Relaxed structures from a DFT study of these cases:
- an O vacancy near the interface of amorphous HfO2 on amorphous InGaZn4O7
- an O vacancy with added 2 F near the interface of amorphous HfO2 on amorphous InGaZn4O7

They can include metastable forms and reference structures, such as a clean host or a free molecule. Learned potentials proposed many of the starting structures, and made any amorphous part.

A periodic cell (F2Ga11Hf40In11O156Zn44), relaxed in r2SCAN:
264
Lattice="11 0 0 0 11 0 0 0 26.5684" pbc="T T T"
O 4.4 8.618 0.155
O 10.963 7.115 0.565
O 2.969 6.47 0.656
In 1.46 2.516 0.85
O 6.786 8.96 0.91
O 9.718 9.491 0.873
Zn 0.155 10.781 1.046
Zn 7.348 7.096 1.114
O 6.178 5.542 1.319
Zn 5.906 1.788 1.432
O 1.298 4.479 1.477
Zn 2.862 8.359 1.451
O 1.869 9.962 1.454
O 5.176 10.973 1.531
In 7.992 10.503 1.594
O 10.849 1.567 2.024
Zn 4.426 6 1.972
Zn 3.326 0.054 2.145
Zn 10.161 7.918 2.183
O 7.792 1.433 2.324
O 2.618 1.85 2.476
Zn 5.544 9.121 2.494
O 5.383 3.239 2.572
O 8.89 4.115 2.685
Zn 6.914 4.354 2.702
Ga 9.293 2.353 2.783
O 8.42 7.252 2.787
O 4.24 7.791 2.876
Zn 1.463 5.166 3.226
O 3.445 5.411 3.614
O 7.04 9.944 3.579
Zn 0.98 1.829 3.713
In 3.725 3.206 3.739
O 0.104 6.49 3.656
O 10.264 9.162 3.9
O 3.973 10.576 4.004
In 9.028 5.707 4.125
Zn 5.774 0.227 4.364
O 1.709 3.514 4.445
O 9.954 1.864 4.52
Zn 8.21 8.703 4.484
O 7.073 4.874 4.627
Ga 3.619 7.04 4.597
O 2.186 8.341 4.563
Zn 10.146 10.926 4.714
Ga 0.4 7.94 4.762
O 5.02 2.052 5.026
O 1.257 0.284 5.089
Ga 2.729 10.02 5.165
Zn 6.36 3.351 5.48
O 8.256 7.19 5.679
O 5.037 7.364 5.72
Zn 1.029 4.683 5.916
O 10.029 4.951 5.863
Zn 9.547 3.059 6.105
Zn 6.513 6.127 6.107
O 8.883 10.347 6.075
O 2.359 6.083 6.27
O 5.992 10.834 6.369
Ga 1.161 1.349 6.632
O 0.075 7.919 6.564
O 7.755 2.402 6.714
Zn 5.35 8.974 6.739
Zn 4.657 1.296 6.757
Ga 7.688 0.482 6.895
O 0.445 2.995 6.926
O 5.332 4.48 6.886
O 3.285 9.484 6.879
In 9.448 6.564 7.325
O 2.831 1.121 7.384
Zn 10.213 9.551 7.366
Zn 3.692 5.289 7.471
Zn 1.96 7.636 7.563
O 0.037 0.322 7.684
O 7.609 5.506 7.975
O 6.334 8.327 8.34
In 6.555 3.629 8.434
O 5.201 1.992 8.512
Ga 2.637 10.448 8.451
O 7.704 0.246 8.701
Zn 0.626 3.895 8.714
O 10.685 5.583 8.721
O 3.476 6.882 8.849
O 9.422 8.387 8.758
O 1.404 9.098 8.802
O 2.587 4.137 8.866
Zn 3.277 2.339 9.198
Ga 0.192 0.943 9.419
Zn 5.766 0.457 9.514
Zn 4.619 8.342 9.454
In 6.699 6.438 9.604
O 4.17 10.239 9.578
O 1.989 0.754 9.8
O 10.625 2.616 9.793
In 7.742 9.304 9.763
O 5.342 4.844 10.043
Zn 8.245 1.31 10.447
O 7.351 3.073 10.416
In 3.284 5.465 10.445
In 10.961 8.988 10.361
O 10.053 10.949 10.424
Ga 10.272 5.942 10.453
O 8.415 6.147 10.854
O 6.036 7.98 10.853
O 6.909 10.896 11.001
O 3.929 2.125 11.056
O 0.527 7.121 11.075
Zn 5.527 3.244 11.388
O 8.957 8.895 11.514
In 3.317 10.987 11.508
Zn 8.371 4.289 11.594
Zn 10.657 2.643 11.737
O 10.382 4.571 11.702
O 1.561 9.769 11.883
O 2.237 4.595 12.069
O 3.707 6.849 12.062
Zn 2.084 7.94 12.153
Zn 9.444 10.648 12.311
O 8.943 1.592 12.43
Zn 2.576 2.65 12.399
Zn 8.329 7.392 12.544
Ga 5.146 7.888 12.567
O 4.668 9.685 12.571
Zn 6.444 10.516 12.796
F 5.8 1.439 12.934
O 0.839 1.885 12.997
Zn 0.519 5.474 13.07
O 5.119 3.993 13.19
O 6.566 7.021 13.402
O 3.336 0.807 13.493
O 8.224 4.228 13.532
Zn 3.42 5.064 13.616
Zn 1.212 10.917 13.719
O 1.454 7.105 13.766
O 9.603 6.754 13.87
O 10.27 10.011 13.914
Ga 8.537 2.49 14.021
Zn 6.478 5.073 13.951
Zn 10.866 8.166 14.325
O 7.204 9.592 14.267
O 2.854 3.153 14.39
Hf 4.708 2.236 14.601
Zn 4.052 10.209 14.563
O 10.906 4.388 14.676
O 4.539 8.165 14.716
F 6.869 2.255 14.842
O 2.16 9.618 14.92
Hf 0.963 2.667 15.015
O 9.693 1.839 15.279
Hf 9.31 5.421 15.408
O 3.116 5.699 15.435
Hf 8.82 10.156 15.419
Hf 2.587 7.647 15.467
Hf 6.485 7.813 15.524
O 1.128 0.825 15.631
O 7.237 5.878 15.593
O 4.849 0.635 15.889
O 4.984 3.707 16.052
O 8.52 8.269 16.115
O 0.673 7.721 16.182
O 8.321 3.879 16.314
O 7.736 0.437 16.512
O 10.394 9.896 16.601
O 1.749 3.315 16.812
Hf 1.418 10.297 16.922
O 5.394 6.605 16.999
O 5.947 9.124 16.994
Hf 3.348 4.575 17.114
Hf 8.832 2.119 17.226
O 2.935 8.779 17.211
O 9.823 6.025 17.262
Hf 6.593 4.689 17.355
Hf 5.931 0.083 17.602
Hf 10.241 8.002 17.567
O 2.04 0.729 18.133
O 10.257 3.482 18.162
Hf 4.503 7.935 18.201
O 10.22 0.99 18.271
O 7.252 2.824 18.283
O 2.992 6.229 18.298
Hf 0.942 2.303 18.549
O 4.885 4.274 18.496
O 7.618 5.751 18.742
O 0.405 9.432 18.688
O 8.792 8.669 18.917
O 4.768 9.927 18.908
O 7.513 0.255 18.99
O 5.13 1.508 19.194
O 2.329 3.809 19.213
Hf 9.492 5.077 19.216
O 0.355 6.938 19.348
Hf 9.394 10.606 19.568
O 5.664 7.462 19.841
Hf 4.209 3.241 20.085
Hf 1.874 5.696 20.066
Hf 7.197 1.97 20.279
Hf 7.678 7.742 20.319
O 8.608 3.626 20.405
Hf 1.105 8.778 20.424
O 0.633 2.009 20.549
Hf 4.374 10.983 20.52
O 2.805 7.579 20.604
O 2.423 10.322 20.58
O 10.928 4.7 20.737
O 8.984 1.127 20.822
O 8.981 6.419 20.916
O 5.913 3.404 21.111
O 10.892 10.351 21.076
O 3.347 1.675 21.171
O 3.591 5.01 21.183
O 8.369 9.525 21.29
O 6.172 0.524 21.422
Hf 9.995 2.734 21.589
Hf 4.706 7.389 21.678
Hf 1.601 0.724 21.851
O 4.723 9.456 21.872
O 10.954 7.984 22.092
O 6.721 8.002 22.183
O 1.425 5.953 22.304
Hf 10.235 5.897 22.453
O 5.76 5.883 22.644
O 7.889 2.531 22.696
Hf 6.577 10.063 22.74
Hf 9.893 9.872 22.868
O 10.846 1.157 22.957
O 1.765 3.264 22.971
Hf 6.568 4.065 22.966
O 1.655 9.711 23.015
Hf 2.982 4.694 23.137
O 10.322 3.944 23.209
O 8.294 5.495 23.422
O 3.582 7.295 23.366
Hf 1.543 7.702 23.489
O 4.646 3.485 23.632
O 8.289 10.893 23.566
O 2.369 0.994 23.793
O 8.837 8.278 23.806
Hf 7.119 7.074 24.101
O 5.737 0.582 24.225
Hf 0.559 2.474 24.491
O 10.966 6.712 24.496
O 6.038 8.879 24.518
Hf 7.775 1.516 24.671
O 10.795 9.669 24.751
Hf 4.071 1.892 24.855
Zn 9.159 4.151 24.9
O 2.469 5.689 24.854
O 7.204 3.593 24.975
Hf 1.854 10.429 25.019
O 9.56 2.098 25.121
O 5.608 6.111 25.259
O 2.159 8.41 25.303
Hf 3.931 7.17 25.478
O 2.417 2.91 25.601
O 0.004 4.104 25.747
Hf 9.854 8.094 25.656
O 3.678 0.03 25.769
O 8.199 6.981 25.918
O 0.824 0.883 26.055
Hf 5.568 10.182 26.072
O 7.294 0.385 26.325
Zn 5.925 4.399 26.268
O 5.142 2.592 26.369
Hf 1.106 5.649 26.407

A periodic cell (F2Ga11Hf40In11O156Zn44), relaxed in r2SCAN:
264
Lattice="11 0 0 0 11 0 0 0 26.5684" pbc="T T T"
O 4.389 8.62 0.149
O 10.944 7.116 0.552
O 2.948 6.478 0.667
In 1.454 2.512 0.85
O 6.775 8.967 0.907
O 9.709 9.495 0.865
Zn 7.332 7.103 1.103
Zn 0.148 10.781 1.051
O 6.168 5.545 1.317
Zn 5.897 1.791 1.427
O 1.282 4.476 1.472
Zn 2.852 8.364 1.453
O 1.857 9.964 1.473
O 5.166 10.976 1.525
In 7.984 10.512 1.581
O 10.845 1.567 2.027
Zn 4.421 6.015 1.97
Zn 3.321 0.056 2.147
Zn 10.152 7.924 2.167
O 7.788 1.439 2.314
O 2.612 1.849 2.477
Zn 5.532 9.135 2.488
O 5.394 3.234 2.588
O 8.893 4.124 2.664
Zn 6.918 4.361 2.69
Ga 9.288 2.36 2.771
O 8.411 7.253 2.776
O 4.235 7.8 2.878
Zn 1.464 5.183 3.209
O 3.443 5.417 3.607
O 0.102 6.509 3.641
O 7.035 9.954 3.575
Zn 0.972 1.83 3.72
In 3.72 3.209 3.73
O 10.238 9.178 3.896
O 3.971 10.587 4.009
In 9.036 5.707 4.11
Zn 5.776 0.233 4.373
O 1.703 3.525 4.42
Zn 8.191 8.679 4.436
O 9.935 1.876 4.514
O 7.089 4.868 4.62
Ga 3.61 7.044 4.598
O 2.178 8.352 4.554
Ga 0.39 7.964 4.747
Zn 10.103 10.939 4.713
O 5.008 2.052 5.029
O 1.235 0.283 5.097
Ga 2.718 10.03 5.16
Zn 6.35 3.35 5.453
O 8.265 7.197 5.658
O 5.04 7.365 5.71
Zn 1.034 4.692 5.884
O 10.036 4.963 5.852
Zn 9.536 3.071 6.097
Zn 6.525 6.132 6.089
O 8.878 10.389 6.114
O 2.367 6.091 6.247
O 5.997 10.845 6.382
Ga 1.136 1.339 6.647
O 0.08 7.943 6.553
O 7.747 2.407 6.736
Zn 5.363 8.981 6.717
Zn 4.641 1.289 6.756
O 0.441 3 6.885
O 5.335 4.489 6.86
O 3.289 9.482 6.867
Ga 7.676 0.492 6.955
In 9.46 6.582 7.308
O 2.814 1.117 7.383
Zn 10.203 9.568 7.362
Zn 3.706 5.306 7.455
Zn 1.962 7.655 7.538
O 0.031 0.328 7.73
O 7.63 5.499 7.926
O 6.354 8.328 8.31
In 6.553 3.617 8.388
Ga 2.662 10.452 8.444
O 5.177 1.995 8.501
Zn 0.654 3.938 8.64
O 10.72 5.63 8.707
O 9.407 8.404 8.748
O 7.679 0.263 8.78
O 2.613 4.141 8.847
O 3.457 6.906 8.825
O 1.42 9.113 8.797
Zn 3.276 2.338 9.201
Zn 4.643 8.341 9.398
Ga 0.22 0.939 9.465
Zn 5.752 0.525 9.596
In 6.761 6.396 9.578
O 4.202 10.24 9.551
O 2.031 0.746 9.822
O 10.78 2.652 9.766
In 7.692 9.318 9.779
O 5.298 4.897 10.003
In 10.955 8.97 10.314
O 7.275 3.106 10.357
In 3.238 5.496 10.414
Zn 8.209 1.351 10.524
Ga 10.313 5.965 10.452
O 10.074 10.932 10.471
O 6.07 7.932 10.794
O 8.445 6.054 10.851
O 4.007 2.08 11.064
O 0.587 7.156 11.06
O 6.843 10.968 11.144
Zn 5.523 3.384 11.338
O 8.908 8.806 11.467
In 3.35 10.963 11.5
Zn 8.51 4.152 11.617
Zn 10.96 2.742 11.692
O 10.501 4.634 11.702
O 1.575 9.822 11.92
O 9.121 2.134 12.12
O 2.267 4.556 12.071
O 3.688 6.747 12.107
Zn 2.145 8.002 12.202
Zn 9.399 10.526 12.258
Zn 2.715 2.677 12.383
O 4.481 9.451 12.43
Zn 8.291 7.293 12.519
Ga 5.175 7.778 12.459
Zn 6.126 10.573 12.908
O 1.028 1.774 12.959
Zn 0.603 5.486 13.076
O 5.111 3.959 13.181
O 4.469 0.747 13.406
O 6.516 6.939 13.385
F 8.19 0.437 13.619
O 8.261 4.246 13.6
Zn 3.473 5.114 13.587
Zn 1.035 10.788 13.699
O 1.433 7.143 13.78
Ga 8.622 2.43 13.893
O 9.529 6.729 13.902
O 10.219 9.908 13.89
Zn 6.491 5.015 13.989
F 6.758 2.198 14.339
Zn 10.793 8.106 14.339
O 6.91 9.473 14.348
O 2.911 2.951 14.363
O 10.988 4.401 14.64
Zn 4.122 10.191 14.695
Hf 4.754 2.292 14.801
O 4.464 8.154 14.805
O 2.23 9.672 14.875
Hf 0.966 2.635 15.013
O 9.746 1.989 15.272
Hf 9.281 5.305 15.343
Hf 8.648 10.194 15.324
O 3.051 5.671 15.414
O 1.07 0.765 15.546
Hf 2.568 7.653 15.482
Hf 6.41 7.798 15.536
O 7.214 5.894 15.626
O 4.767 0.737 16.111
O 5.053 3.827 16.094
O 8.423 8.31 16.099
O 0.637 7.957 16.189
O 8.198 3.849 16.314
O 7.643 0.543 16.436
O 10.2 10.014 16.583
O 1.798 3.272 16.772
Hf 1.292 10.253 16.866
O 5.893 9.11 17.041
O 5.319 6.574 17.055
Hf 8.786 2.129 17.232
Hf 3.342 4.624 17.166
O 9.803 6.056 17.162
O 2.881 8.795 17.23
Hf 6.592 4.753 17.41
Hf 10.047 8.062 17.458
Hf 5.905 0.08 17.676
O 1.929 0.681 18.078
O 10.272 3.538 18.118
Hf 4.453 7.959 18.221
O 10.184 1.047 18.294
O 7.261 2.881 18.35
O 2.92 6.248 18.293
Hf 0.921 2.297 18.53
O 4.872 4.287 18.534
O 0.265 9.417 18.659
O 7.666 5.854 18.782
O 8.711 8.682 18.91
O 7.535 0.31 18.96
O 4.75 9.92 18.964
O 5.116 1.505 19.225
O 2.326 3.812 19.187
Hf 9.559 5.131 19.205
O 0.295 6.873 19.363
Hf 9.385 10.609 19.559
O 5.619 7.436 19.847
Hf 4.194 3.235 20.107
Hf 1.839 5.68 20.093
Hf 7.212 2.001 20.313
Hf 7.65 7.687 20.298
O 8.642 3.661 20.409
Hf 1.059 8.764 20.369
O 0.646 2.002 20.533
O 2.766 7.575 20.602
O 2.396 10.306 20.559
Hf 4.356 10.982 20.563
O 10.952 4.679 20.743
O 8.993 1.133 20.83
O 8.989 6.421 20.95
O 5.902 3.419 21.121
O 10.887 10.348 21.063
O 3.33 1.668 21.195
O 3.565 4.998 21.195
O 8.359 9.522 21.286
O 6.18 0.51 21.418
Hf 10.019 2.745 21.57
Hf 4.683 7.39 21.684
Hf 1.583 0.702 21.851
O 4.702 9.454 21.902
O 10.958 8 22.073
O 6.705 7.992 22.166
O 1.407 5.955 22.319
Hf 10.222 5.899 22.479
O 5.739 5.886 22.648
O 7.852 2.527 22.68
Hf 6.589 10.044 22.721
Hf 9.875 9.87 22.844
O 10.836 1.153 22.949
O 1.738 3.271 22.971
Hf 6.55 4.071 22.98
O 1.663 9.729 23.021
O 10.3 3.943 23.207
Hf 2.962 4.692 23.151
O 8.272 5.485 23.443
O 3.561 7.287 23.373
Hf 1.532 7.722 23.475
O 4.627 3.487 23.638
O 8.278 10.885 23.569
O 2.35 1.005 23.799
O 8.829 8.265 23.784
Hf 7.102 7.076 24.098
O 5.72 0.592 24.229
Hf 0.542 2.469 24.488
O 10.954 6.717 24.482
O 6.043 8.886 24.511
Hf 7.756 1.512 24.657
O 10.783 9.666 24.731
Hf 4.056 1.891 24.856
Zn 9.139 4.142 24.905
O 2.459 5.678 24.871
O 7.182 3.581 24.981
Hf 1.84 10.433 25.019
O 9.543 2.095 25.111
O 5.591 6.114 25.261
O 2.14 8.411 25.301
Hf 3.906 7.166 25.484
O 2.395 2.912 25.599
Hf 9.843 8.098 25.641
O 10.981 4.106 25.743
O 3.663 0.03 25.772
O 8.183 6.995 25.911
O 0.807 0.881 26.057
Hf 5.556 10.184 26.062
O 7.277 0.392 26.32
Zn 5.901 4.4 26.267
O 5.108 2.602 26.382
Hf 1.087 5.644 26.406

A periodic cell (F2Ga11Hf40In11O156Zn44), relaxed in r2SCAN:
264
Lattice="11 0 0 0 11 0 0 0 26.5684" pbc="T T T"
O 4.409 8.615 0.158
O 10.972 7.112 0.568
O 2.978 6.468 0.659
In 1.469 2.514 0.853
O 6.795 8.957 0.913
O 9.727 9.489 0.877
Zn 0.164 10.779 1.049
Zn 7.357 7.094 1.117
O 6.187 5.539 1.322
Zn 5.915 1.786 1.435
O 1.307 4.477 1.48
Zn 2.871 8.357 1.453
O 1.878 9.96 1.455
O 5.185 10.97 1.534
In 8.001 10.501 1.598
O 10.858 1.565 2.028
Zn 4.435 5.998 1.975
Zn 3.335 0.051 2.147
Zn 10.17 7.915 2.186
O 7.801 1.43 2.327
O 2.626 1.847 2.479
Zn 5.553 9.119 2.497
O 5.392 3.236 2.576
O 8.898 4.113 2.689
Zn 6.923 4.352 2.705
Ga 9.302 2.35 2.786
O 8.429 7.249 2.791
O 4.249 7.789 2.879
Zn 1.471 5.164 3.23
O 3.454 5.409 3.617
O 7.049 9.942 3.582
Zn 0.989 1.827 3.717
In 3.734 3.203 3.742
O 0.112 6.488 3.66
O 10.272 9.16 3.904
O 3.981 10.574 4.007
In 9.036 5.705 4.128
Zn 5.782 0.225 4.367
O 1.717 3.511 4.449
O 9.963 1.861 4.523
Zn 8.218 8.7 4.487
O 7.081 4.872 4.63
Ga 3.627 7.038 4.599
O 2.194 8.339 4.567
Zn 10.154 10.923 4.718
Ga 0.409 7.938 4.766
O 5.028 2.05 5.03
O 1.266 0.282 5.093
Ga 2.737 10.018 5.168
Zn 6.368 3.348 5.483
O 8.264 7.187 5.682
O 5.045 7.361 5.723
Zn 1.038 4.681 5.92
O 10.038 4.948 5.866
Zn 9.555 3.056 6.109
Zn 6.522 6.124 6.11
O 8.892 10.345 6.079
O 2.367 6.08 6.273
O 6 10.831 6.372
Ga 1.169 1.347 6.636
O 0.084 7.916 6.567
O 7.763 2.399 6.717
Zn 5.358 8.971 6.743
Zn 4.665 1.294 6.761
Ga 7.697 0.48 6.899
O 0.454 2.992 6.93
O 5.341 4.478 6.889
O 3.294 9.482 6.883
In 9.457 6.561 7.328
O 2.84 1.119 7.388
Zn 10.221 9.548 7.37
Zn 3.7 5.286 7.474
Zn 1.968 7.633 7.567
O 0.046 0.319 7.688
O 7.617 5.503 7.978
O 6.342 8.324 8.343
In 6.563 3.626 8.437
O 5.209 1.989 8.516
Ga 2.646 10.446 8.455
O 7.712 0.244 8.705
Zn 0.634 3.893 8.717
O 10.694 5.581 8.725
O 9.431 8.384 8.761
O 1.413 9.095 8.805
O 2.596 4.135 8.869
O 3.485 6.88 8.852
Zn 3.285 2.337 9.202
Ga 0.2 0.941 9.423
Zn 5.774 0.455 9.518
Zn 4.627 8.34 9.458
In 6.707 6.436 9.607
O 4.179 10.237 9.581
O 1.998 0.752 9.803
O 10.634 2.613 9.796
In 7.75 9.302 9.766
O 5.351 4.842 10.046
O 7.36 3.07 10.419
In 3.293 5.463 10.448
In 10.969 8.986 10.364
O 10.061 10.946 10.428
Zn 8.254 1.308 10.45
Ga 10.28 5.94 10.456
O 8.424 6.145 10.857
O 6.045 7.978 10.856
O 6.918 10.893 11.005
O 3.937 2.122 11.059
O 0.535 7.119 11.078
Zn 5.536 3.242 11.392
O 8.966 8.892 11.517
In 3.325 10.986 11.512
Zn 8.38 4.287 11.597
Zn 10.666 2.641 11.741
O 10.391 4.568 11.705
O 1.57 9.767 11.887
O 2.245 4.593 12.072
O 3.716 6.848 12.064
Zn 2.094 7.938 12.156
Zn 9.451 10.645 12.314
O 8.951 1.59 12.433
Zn 2.585 2.648 12.402
Zn 8.337 7.389 12.547
Ga 5.155 7.886 12.57
O 4.676 9.683 12.574
Zn 6.452 10.514 12.8
F 5.81 1.437 12.937
O 0.848 1.882 13
Zn 0.528 5.473 13.073
O 5.127 3.991 13.193
O 6.575 7.019 13.405
O 3.347 0.806 13.498
O 8.233 4.226 13.535
Zn 3.428 5.061 13.62
Zn 1.218 10.915 13.723
O 1.463 7.104 13.768
O 9.612 6.752 13.872
O 10.279 10.009 13.916
Ga 8.546 2.488 14.024
Zn 6.487 5.07 13.954
Zn 10.875 8.164 14.328
O 7.213 9.59 14.27
O 2.863 3.151 14.393
Hf 4.717 2.233 14.604
Zn 4.061 10.207 14.567
O 10.915 4.387 14.679
O 4.548 8.163 14.72
F 6.878 2.252 14.846
O 2.167 9.617 14.923
Hf 0.973 2.665 15.019
O 9.702 1.838 15.282
Hf 9.319 5.419 15.412
O 3.125 5.697 15.438
Hf 8.829 10.153 15.423
Hf 2.595 7.644 15.47
Hf 6.494 7.811 15.528
O 1.137 0.823 15.635
O 7.246 5.875 15.596
O 4.858 0.633 15.893
O 4.994 3.705 16.055
O 8.529 8.265 16.118
O 0.681 7.715 16.184
O 8.331 3.877 16.317
O 7.746 0.434 16.516
O 10.405 9.892 16.603
O 1.758 3.313 16.815
Hf 1.428 10.296 16.926
O 5.403 6.603 17.002
O 5.956 9.121 16.997
Hf 3.357 4.574 17.117
Hf 8.842 2.116 17.229
O 2.944 8.777 17.214
O 9.832 6.022 17.266
Hf 6.602 4.687 17.358
Hf 5.941 0.08 17.606
Hf 10.251 7.999 17.57
O 2.051 0.728 18.137
O 10.266 3.479 18.165
Hf 4.512 7.932 18.204
O 10.229 0.987 18.273
O 7.262 2.822 18.286
O 3.002 6.227 18.302
O 4.894 4.272 18.499
Hf 0.951 2.301 18.552
O 7.626 5.749 18.746
O 0.415 9.43 18.691
O 8.802 8.667 18.92
O 4.777 9.924 18.911
O 7.523 0.253 18.993
O 5.14 1.506 19.197
O 2.338 3.807 19.217
Hf 9.501 5.074 19.22
O 0.365 6.936 19.351
Hf 9.404 10.604 19.571
O 5.673 7.46 19.844
Hf 4.219 3.238 20.088
Hf 1.883 5.694 20.069
Hf 7.206 1.967 20.282
Hf 7.687 7.739 20.321
O 8.617 3.624 20.409
Hf 1.114 8.775 20.427
Hf 4.383 10.98 20.523
O 0.642 2.006 20.552
O 2.814 7.576 20.608
O 2.432 10.319 20.584
O 10.937 4.698 20.74
O 8.994 1.125 20.824
O 8.991 6.416 20.919
O 5.923 3.401 21.114
O 10.901 10.348 21.08
O 3.356 1.672 21.174
O 3.6 5.007 21.186
O 8.378 9.522 21.293
O 6.181 0.521 21.425
Hf 10.005 2.731 21.592
Hf 4.715 7.386 21.681
Hf 1.611 0.721 21.854
O 4.732 9.453 21.875
O 10.963 7.981 22.095
O 6.731 7.999 22.186
O 1.434 5.95 22.308
Hf 10.244 5.895 22.456
O 5.77 5.88 22.647
O 7.898 2.528 22.699
Hf 6.587 10.06 22.742
Hf 9.903 9.87 22.871
O 10.855 1.155 22.96
O 1.774 3.26 22.974
Hf 6.577 4.062 22.969
O 1.663 9.708 23.019
Hf 2.991 4.69 23.14
O 10.331 3.941 23.212
O 8.304 5.492 23.425
O 3.592 7.293 23.37
Hf 1.552 7.699 23.493
O 4.655 3.482 23.635
O 8.298 10.89 23.569
O 2.378 0.991 23.797
O 8.847 8.275 23.809
Hf 7.129 7.072 24.104
O 5.747 0.58 24.229
Hf 0.568 2.471 24.494
O 10.976 6.709 24.499
O 6.048 8.877 24.521
Hf 7.784 1.513 24.674
O 10.804 9.667 24.755
Hf 4.081 1.889 24.858
Zn 9.168 4.148 24.903
O 2.478 5.686 24.857
O 7.213 3.59 24.978
Hf 1.863 10.426 25.024
O 9.57 2.095 25.124
O 5.618 6.109 25.262
O 2.168 8.407 25.307
Hf 3.94 7.167 25.481
O 2.426 2.907 25.604
Hf 9.864 8.091 25.66
O 3.687 0.028 25.773
O 0.014 4.101 25.75
O 8.208 6.979 25.921
O 0.834 0.881 26.058
Hf 5.578 10.179 26.075
O 7.303 0.382 26.328
Zn 5.934 4.397 26.271
O 5.151 2.59 26.373
Hf 1.115 5.647 26.41
